Relaxed surfaces of Cs6As2Se7 (P-1)

Miller indices refer to the conventional cell with roughly a = 10.0 Å, b = 11.6 Å, c = 9.7 Å, alpha = 84.7°, beta = 81.3°, gamma = 90.8°. A slab's termination, or an adsorbate's site, needn't be the most stable one. Unless it was free, the lattice is the bulk crystal's, which may come from another functional.

A (10-1) slab (8 As, 24 Cs and 28 Se atoms), relaxed in r2SCAN+rVV10 with the first 26 atoms held:
60
Lattice="11.5979 0 0 -0.7525 14.9479 0 0 0 28.1514" pbc="T T F"
As 2.497 13.843 11.696
Se 0.278 13.114 11.892
Se 1.204 4.72 12.156
Se 4.965 4.982 12.33
Cs 5.683 9.104 12.445
Se 3.767 11.951 12.381
As 2.973 6.181 12.465
Cs 11.462 1.472 12.749
Cs 8.755 11.828 12.706
Cs 0.806 9.675 12.949
Cs 6.747 1.851 13.007
Se 3.486 0.615 13.337
Se 8.999 8.263 13.564
Se 2.876 7.097 14.587
Se 8.389 14.745 14.815
Cs 5.128 13.509 15.144
Cs 11.069 5.685 15.202
Cs 3.12 3.532 15.445
Cs 0.413 13.888 15.402
Cs 6.192 6.256 15.706
As 8.902 9.179 15.687
Se 8.108 3.409 15.771
Se 6.91 10.378 15.821
Se 10.672 10.64 15.995
Se 0 2.246 16.259
As 9.379 1.517 16.455
Se 8.459 7.293 8.23
Cs 6.011 13.833 8.582
Cs 5.442 5.882 8.692
Cs 0.149 6.363 8.839
Cs 10.234 13.114 8.773
As 8.975 1.583 9.197
Cs 2.572 10.749 9.25
Se 2.712 14.296 9.433
Se 6.923 2.781 9.523
Se 7.148 10.696 9.475
Se 10.813 3.001 9.673
Se 10.842 9.771 9.72
As 8.634 8.883 9.959
Cs 3.218 2.672 10.182
Se 2.969 7.68 10.675
Se 8.157 14.911 10.993
Cs 8.714 5.305 11.347
Cs 3.161 10.055 16.804
Se 3.718 0.449 17.158
Se 8.906 7.68 17.477
Cs 8.657 12.688 17.969
As 3.241 6.477 18.193
Se 1.034 5.589 18.431
Se 1.062 12.359 18.478
Se 4.952 12.579 18.629
Se 9.163 1.064 18.719
Se 4.727 4.664 18.676
Cs 9.303 4.611 18.901
As 2.9 13.777 18.955
Cs 0.129 8.997 19.313
Cs 1.641 2.246 19.378
Cs 6.433 9.478 19.459
Cs 5.864 1.527 19.569
Se 3.416 8.067 19.922

A (011) slab (8 As, 24 Cs and 28 Se atoms), relaxed in r2SCAN+rVV10 with the first 28 atoms held:
60
Lattice="9.9964 0 0 -1.6381 14.3422 0 0 0 31.6634" pbc="T T F"
Se 2.086 3.267 12.571
Se 3.327 9.189 13.019
Cs 0.66 6.721 13.122
Cs 4.604 14.244 13.076
As 1.982 10.959 13.667
Cs 5.461 6.523 14.034
Cs -0.288 14.213 14.05
Se -0.078 10.169 14.362
Cs 6.322 10.658 14.38
Se 5.458 3.02 14.466
As 3.084 3.065 14.722
Cs 9.044 3.165 14.928
Se 2.962 12.011 15.5
Se 2.619 5.126 15.738
Se 8.533 6.451 15.926
Se 6.552 13.908 16.163
Cs 2.108 8.412 16.735
As 8.068 8.511 16.942
Se 5.693 8.557 17.197
Cs 4.83 0.919 17.283
Se 1.234 1.408 17.302
Cs 5.691 5.054 17.63
Cs -0.195 11.706 17.614
As 9.17 0.617 17.996
Cs 0.495 4.855 18.541
Se 7.825 2.388 18.644
Cs 4.91 11.675 18.587
Se -0.931 8.31 19.092
Se 6.317 5.841 8.535
Se 7.394 12.77 8.704
Cs 9.3 3.77 8.907
As 7.939 0.446 9.223
Cs 4.473 10.978 9.343
Se -0.301 7.336 9.465
Se 3.949 14.325 9.526
Cs 1.989 0.373 9.72
Cs 3.287 6.807 10.185
As 7.569 6.736 10.267
Cs -0.832 10.531 10.72
Cs 5.286 3.138 10.885
Se 6.33 8.494 11.208
Se 8.921 1.128 11.336
Se 2.008 12.397 11.829
Se 7.889 5.095 11.859
Se 3.263 6.482 19.805
Se 7.506 13.522 19.835
Se 2.231 10.449 20.327
Se 4.822 3.083 20.455
Cs 5.866 8.439 20.778
Cs 1.988 1.046 20.944
As 3.583 4.84 21.397
Cs 7.865 4.77 21.479
Cs -0.833 11.204 21.944
Se 5.565 11.594 22.137
Se 1.457 4.241 22.198
Cs 6.679 0.598 22.32
As 3.213 11.131 22.44
Cs 1.852 7.807 22.756
Se 2.12 13.149 22.959
Se 4.834 5.735 23.128

A (1-10) slab (8 As, 24 Cs and 28 Se atoms), relaxed in r2SCAN+rVV10 with the first 22 atoms held:
60
Lattice="9.7233 0 0 -2.5817 14.9852 0 0 0 31.3436" pbc="T T F"
Cs 9.518 0.069 12.773
Se 3.559 14.303 13.65
Se 3.175 9.487 13.779
Se 7.613 11.656 13.758
Se -0.04 6.688 13.923
Cs 6.489 8.343 14.743
Se 0.248 3.093 14.883
Cs 3.197 0.922 15.056
Cs 3.212 5.601 15.246
Se 6.703 4.836 15.542
As -0.743 5.118 15.47
Se 0.894 12.536 15.802
As -1.383 12.254 15.874
Cs 4.386 11.77 16.098
Cs 6.982 1.464 16.287
Se -2.374 14.279 16.461
Cs 1.108 9.029 16.601
Se 7.637 10.683 17.421
Se -0.016 5.715 17.585
Se 4.423 7.884 17.564
Se 4.039 3.068 17.694
Cs 0.661 2.317 18.571
Se 2.345 3.371 7.991
Cs 2.729 6.831 7.989
As -0.034 3.528 8.137
Cs 5.83 2.539 8.422
Se -0.597 5.682 8.993
Cs 2.205 0.025 9.271
Se 3.066 14.138 9.828
Se 9.048 2.057 9.907
Se 1.876 9.36 10.172
Cs -1.423 8.495 10.939
Cs 4.704 11.167 11.023
Se 4.737 7.103 11.29
Se -1.778 12.166 11.317
Cs 1.692 4.412 11.45
As 6.035 0.609 11.641
Se 4.089 1.98 11.792
Cs 7.092 4.314 11.981
As 2.631 8.022 11.982
Cs 1.361 12.102 12.338
Cs 6.236 5.27 19.005
As 4.966 9.349 19.362
Cs 0.505 13.057 19.362
Se 6.09 0.406 19.551
As 4.144 1.777 19.703
Cs 5.905 12.959 19.894
Se -0.348 5.205 20.027
Se 2.861 10.268 20.053
Cs 2.893 6.204 20.32
Cs -0.703 8.876 20.405
Se 5.721 8.012 21.172
Se 1.131 0.329 21.436
Se 4.531 3.233 21.516
Cs 7.974 2.362 22.073
Se -1.529 11.69 22.351
Cs 1.767 14.832 22.922
As -2.092 13.843 23.206
Cs 4.868 10.541 23.354
Se 5.253 14 23.352

A (001) slab (8 As, 24 Cs and 28 Se atoms), relaxed in r2SCAN+rVV10 with the first 36 atoms held:
60
Lattice="9.9964 0 0 -0.1609 11.5967 0 0 0 36.071" pbc="T T F"
Se 7.332 4.341 12.423
Se 3.563 8.911 12.505
Se 0.175 1.924 12.88
Se 4.257 0.811 13.624
Se 0.708 5.421 13.999
Se 6.936 9.991 14.081
As 4.561 10.195 14.242
Cs 0.525 10.407 14.329
Cs 7.329 2.02 15.082
Cs 7.719 6.741 15.126
Se 4.984 4.641 15.465
Cs 2.133 2.48 15.893
Cs 2.827 7.367 15.872
Se 2.711 10.681 17.269
Se 9.463 0.71 17.616
Se 9.667 8.55 17.65
Cs 6.307 10.305 17.581
As 5.098 4.688 17.757
As 0.65 10.556 18.314
Se 6.077 6.694 18.421
Se 6.443 2.937 18.455
Cs 9.437 4.939 18.49
Se 3.037 4.562 18.802
Cs 3.775 1.167 20.178
Cs 2.921 7.877 20.199
Se 0.764 10.603 20.606
Cs 8.025 8.503 20.945
Cs 8.577 1.627 20.99
Cs 5.223 4.837 21.742
As 1.187 5.048 21.83
Se 8.809 5.253 21.99
Se 5.041 9.823 22.072
Se 1.652 2.836 22.447
Se 5.734 1.723 23.191
Se 2.185 6.333 23.566
Se 8.413 10.903 23.648
As 3.108 3.541 7.886
Cs 7.362 3.965 8.411
Se 4.046 5.606 8.668
Se 4.573 1.912 8.918
Se 1.065 3.427 9.143
Cs 2.007 0.177 10.402
Cs 1.206 6.807 10.485
Cs 6.021 7.2 10.771
Cs 6.975 0.898 11.228
Cs 3.551 3.792 11.864
Se 8.172 9.405 12.126
As 9.703 4.137 12.238
As 6.042 11.107 23.833
Se 7.573 5.838 23.945
Cs 2.197 11.451 24.207
Cs 8.931 2.749 24.843
Cs 9.723 8.044 25.3
Cs 4.542 8.437 25.586
Cs 3.902 3.47 25.669
Se 4.844 0.221 26.928
Se 1.336 1.735 27.153
Se 1.703 9.638 27.403
Cs 8.383 11.279 27.66
As 2.801 0.106 28.185

A (110) slab (8 As, 24 Cs and 28 Se atoms), relaxed in r2SCAN+rVV10 with the first 24 atoms held:
60
Lattice="9.7233 0 0 0.4557 15.4093 0 0 0 31.0199" pbc="T T F"
Cs 1.313 11.211 12.47
Se 7.004 8.29 12.894
Se 7.267 2.473 13.189
Se 7.659 11.961 13.348
Se 2.542 4.507 13.511
Se 1.727 14.734 13.808
Cs 5.793 5.646 14.79
Se 2.566 7.975 15.04
Cs 4.21 1.887 15.329
As 1.839 5.792 15.303
Cs 5.261 10.287 15.324
Se 4.995 13.813 15.428
Se 9.285 5.82 15.592
Cs 9.613 2.337 15.691
Cs 9.018 9.346 15.696
As 2.717 13.841 15.717
Se 1.99 11.658 15.98
Cs 8.486 13.987 16.23
Se 2.829 4.899 17.212
Se 2.014 15.126 17.508
Se 6.62 7.672 17.671
Se 6.557 1.75 17.831
Se 7.275 11.343 18.126
Cs 3.243 8.422 18.55
Cs 7.479 2.613 8.153
As 1.289 7.234 8.215
Se 0.346 5.18 8.469
Se 10.007 15.205 8.453
Cs 8.781 11.918 8.559
Cs 7.078 7.532 9.127
Se 1.668 13.881 9.838
Se 0.628 8.595 9.938
Se 5.295 1.001 10.192
Se 5.592 10.612 10.303
Cs 1.926 1.989 10.436
Se 5.812 4.72 10.474
Cs 3.715 7.448 11.588
As 7.499 10.253 11.677
Cs 8.574 14.942 11.674
As 5.347 2.776 11.779
Cs 4.611 13.587 11.876
Cs 9.069 5.479 12.027
Cs 5.21 14.154 18.993
Cs 9.668 6.046 19.144
As 8.477 1.447 19.241
Cs 5.706 4.691 19.345
As 6.78 9.38 19.343
Cs 0.841 12.185 19.432
Se 8.468 14.913 20.545
Cs 2.175 2.235 20.584
Se 8.688 9.021 20.717
Se 8.529 3.222 20.828
Se 3.928 11.038 21.082
Se 2.888 5.752 21.182
Cs 7.201 12.101 21.893
Cs 5.499 7.715 22.461
Se 4.272 4.428 22.567
Se 4.21 14.453 22.551
As 3.267 12.399 22.805
Cs 6.345 1.611 22.867

A (110) slab (8 As, 24 Cs and 28 Se atoms), relaxed in r2SCAN+rVV10 with the first 24 atoms held:
60
Lattice="9.7233 0 0 0.4557 15.4093 0 0 0 31.0199" pbc="T T F"
Cs 1.313 11.211 12.47
Se 7.004 8.29 12.894
Se 7.267 2.473 13.189
Se 7.659 11.961 13.348
Se 2.542 4.507 13.511
Se 1.727 14.734 13.808
Cs 5.793 5.646 14.79
Se 2.566 7.975 15.04
Cs 4.21 1.887 15.329
As 1.839 5.792 15.303
Cs 5.261 10.287 15.324
Se 4.995 13.813 15.428
Se 9.285 5.82 15.592
Cs 9.613 2.337 15.691
Cs 9.018 9.346 15.696
As 2.717 13.841 15.717
Se 1.99 11.658 15.98
Cs 8.486 13.987 16.23
Se 2.829 4.899 17.212
Se 2.014 15.126 17.508
Se 6.62 7.672 17.671
Se 6.557 1.75 17.831
Se 7.275 11.343 18.126
Cs 3.243 8.422 18.55
Cs 7.465 2.631 8.149
As 1.372 7.175 8.267
Se 10.005 15.2 8.441
Se 0.326 5.16 8.465
Cs 8.787 11.895 8.572
Cs 7.08 7.515 9.111
Se 1.681 13.903 9.821
Se 0.619 8.577 9.923
Se 5.312 0.985 10.187
Se 5.595 10.608 10.298
Cs 1.954 2.035 10.378
Se 5.786 4.71 10.48
Cs 3.719 7.462 11.591
As 7.503 10.252 11.675
Cs 8.586 14.945 11.684
As 5.345 2.759 11.78
Cs 4.618 13.582 11.881
Cs 9.068 5.484 12.019
Cs 5.212 14.149 19.001
Cs 9.662 6.051 19.139
As 8.479 1.465 19.24
Cs 5.694 4.688 19.336
As 6.776 9.381 19.345
Cs 0.838 12.171 19.429
Se 8.494 14.923 20.54
Cs 2.146 2.189 20.642
Se 8.685 9.025 20.722
Se 8.511 3.239 20.833
Se 3.937 11.056 21.096
Se 2.876 5.73 21.199
Cs 7.2 12.118 21.909
Cs 5.492 7.738 22.448
Se 4.275 4.433 22.579
Se 4.23 14.474 22.555
As 3.184 12.458 22.753
Cs 6.358 1.593 22.871

A (111) slab (12 As, 36 Cs and 42 Se atoms), relaxed in r2SCAN+rVV10 with the first 32 atoms held:
90
Lattice="12.8428 0 0 5.2817 13.4345 0 0 0 36.2026" pbc="T T F"
Cs 15.653 9.502 14.618
Cs 8.592 2.064 15.156
Cs 0.96 1.899 16.236
Cs 4.696 4.03 16.157
Se 12.607 8.533 16.207
Cs 10.789 5.509 16.278
Se 4.44 0.269 16.4
Se 8.763 8.403 16.445
Se 16.175 12.739 16.364
Cs 6.835 11.302 16.805
Se 14.322 5.265 16.909
Se 4.99 7.685 16.881
Cs 12.635 11.947 16.992
As 14.316 7.523 17.536
As 7.127 7.437 17.734
Se 7.623 5.188 17.975
Se 10.41 2.551 18.227
As 10.906 0.302 18.468
As 3.717 0.216 18.667
Cs 10.68 9.227 19.211
Se 0.2 0.055 19.322
Se 3.711 2.475 19.293
Cs 16.48 9.872 19.398
Se 13.593 7.471 19.802
Se 7.14 8.435 19.839
Se 14.552 12.771 19.757
Cs 7.244 2.231 19.925
Cs 13.337 3.71 20.045
Cs 4.231 5.841 19.967
Se 10.708 12.641 19.996
Cs 9.442 5.676 21.046
Cs 7.662 11.672 21.585
Cs 9.149 13.105 8.264
Cs 4.246 9.417 9.623
Cs 11.057 7.732 9.741
Se 14.922 12.171 9.721
Se 6.07 12.47 9.714
Se 4.391 2.865 9.863
Se 10.365 4.089 9.855
Cs 7.081 5.662 9.878
Se 7.708 9.045 10.189
Cs 13.525 2.664 10.291
Se 11.214 11.355 10.415
Cs 7.785 1.564 10.49
As 7.694 11.274 11.006
As 13.411 11.215 11.159
Se 3.747 6.247 11.502
Se 13.982 8.986 11.487
As 4.251 4.015 11.911
As 9.856 4.087 12.202
Cs 16.916 13.058 12.583
Se 9.942 6.362 12.828
Cs 4.529 0.203 12.902
Se 6.364 3.825 12.888
Se 2.583 3.102 13.219
Se 6.9 11.119 13.267
Se 13.421 12.292 13.267
Se 11.639 3.044 13.433
Cs 13.509 6.061 13.451
Cs 6.664 7.494 13.542
Cs 10.485 9.713 13.564
Cs 12.83 11.461 22.639
Cs 11.369 0.245 22.661
Cs 4.525 1.679 22.752
Se 6.395 4.695 22.77
Se 9.893 8.882 22.936
Se 16.415 10.056 22.936
Se 2.608 4.638 22.984
Se 11.67 3.914 23.315
Cs 13.504 7.536 23.3
Se 8.091 1.377 23.374
Cs 6.399 8.116 23.62
As 8.177 3.653 24.001
As 13.782 3.725 24.292
Se 1.444 1.493 24.7
Se 9.332 12.188 24.715
As 9.904 9.959 25.044
As 15.621 9.9 25.196
Cs 10.248 6.176 25.712
Se 12.101 9.819 25.787
Cs 4.508 5.076 25.911
Se 15.607 12.13 26.014
Cs 10.952 2.077 26.324
Se 7.669 3.651 26.347
Se 13.642 4.875 26.34
Cs 6.976 0.007 26.462
Se 4.402 8.704 26.489
Se 8.393 9.003 26.482
Cs 6.226 11.757 26.579
Cs 14.166 8.069 27.938

A (-111) slab (12 As, 36 Cs and 42 Se atoms), relaxed in r2SCAN+rVV10 with the first 36 atoms held:
90
Lattice="14.4354 0 0 6.9677 13.246 0 0 0 33.1246" pbc="T T F"
Cs 7.333 1.642 12.696
Cs 10.542 13.071 12.995
Cs 15.086 3.467 13.334
Cs 10.22 7.474 13.99
Cs 7.296 11.116 14.329
Cs 17.973 9.299 14.629
Se 8.226 4.486 14.765
Se 13.543 7 14.879
Se 13.296 0.911 15.103
Cs 13.963 10.576 15.121
Cs 4.185 4.507 15.165
Se 16.854 12.644 15.359
Se 6.741 7.773 15.727
Se 10.483 10.649 15.706
As 15.643 6.592 15.837
Cs 11.735 4.04 15.971
Se 4.144 1.207 16.107
As 18.766 13.187 16.548
As 7.675 5.815 16.577
Se 15.329 4.55 17.017
Cs 7.737 1.717 17.153
As 10.798 12.41 17.288
Se 15.957 8.354 17.419
Se 19.699 11.23 17.397
Se 9.586 6.359 17.766
Cs 0.853 1.249 17.96
Se 6.177 4.846 18.022
Cs 12.477 8.426 18.004
Se 12.897 12.002 18.246
Se 11.246 1.27 18.36
Cs 8.467 9.704 18.496
Cs 4.709 7.887 18.796
Cs 16.22 11.529 19.134
Cs 4.387 2.29 19.79
Cs 15.898 5.932 20.129
Cs 12.14 4.115 20.429
Cs 7.118 4.201 8.336
Cs 15.825 12.665 8.325
Se 19.339 12.392 8.747
Se 13.81 9.673 8.818
Cs 2.629 1.291 8.864
Se 4.439 6.233 8.889
Cs 12.75 2.727 9.194
Cs 9.815 9.517 9.352
Se 15.672 4.404 9.666
Cs 17.566 9.296 9.828
As 6.913 11.799 9.85
Se 9.428 2.311 9.948
Se 12.591 13.062 10.002
Se 9.747 6.123 10.06
As 3.249 5.134 10.517
As 13.422 10.988 10.677
Cs 13.588 6.92 11.221
Se 6.411 9.894 11.206
Se 4.507 3.294 11.267
Se 0.407 0.345 11.402
As 9.624 4.196 11.445
Se 15.39 11.403 11.87
Cs 6.56 6.484 12.031
Cs 11.426 0.182 12.138
Se 11.922 10.005 12.144
Se 11.762 3.955 12.397
Se 17.215 6.483 12.364
Se 7.711 1.801 20.728
Se 9.226 12.519 20.761
Cs 8.047 5.575 20.987
Se 14.519 8.998 20.98
Cs 19.881 12.518 21.093
Se 11.05 7.6 21.254
As 9.849 1.561 21.68
Se 4.631 5.412 21.722
Se 14.966 2.462 21.858
Se 5.594 9.109 21.919
Cs 12.853 12.082 21.904
As 13.019 8.014 22.448
As 1.788 0.623 22.607
Se 13.85 5.94 23.122
Se 16.694 12.88 23.064
Se 10.044 3.446 23.177
As 5.092 7.204 23.275
Cs 8.874 9.706 23.297
Se 3.801 1.353 23.459
Cs 16.626 9.486 23.773
Cs 6.723 3.029 23.931
Se 7.566 12.769 24.236
Cs 2.409 4.466 24.26
Se 12.63 9.33 24.307
Se 7.102 6.61 24.378
Cs 12.355 1.555 24.789
Cs 10.616 6.337 24.799
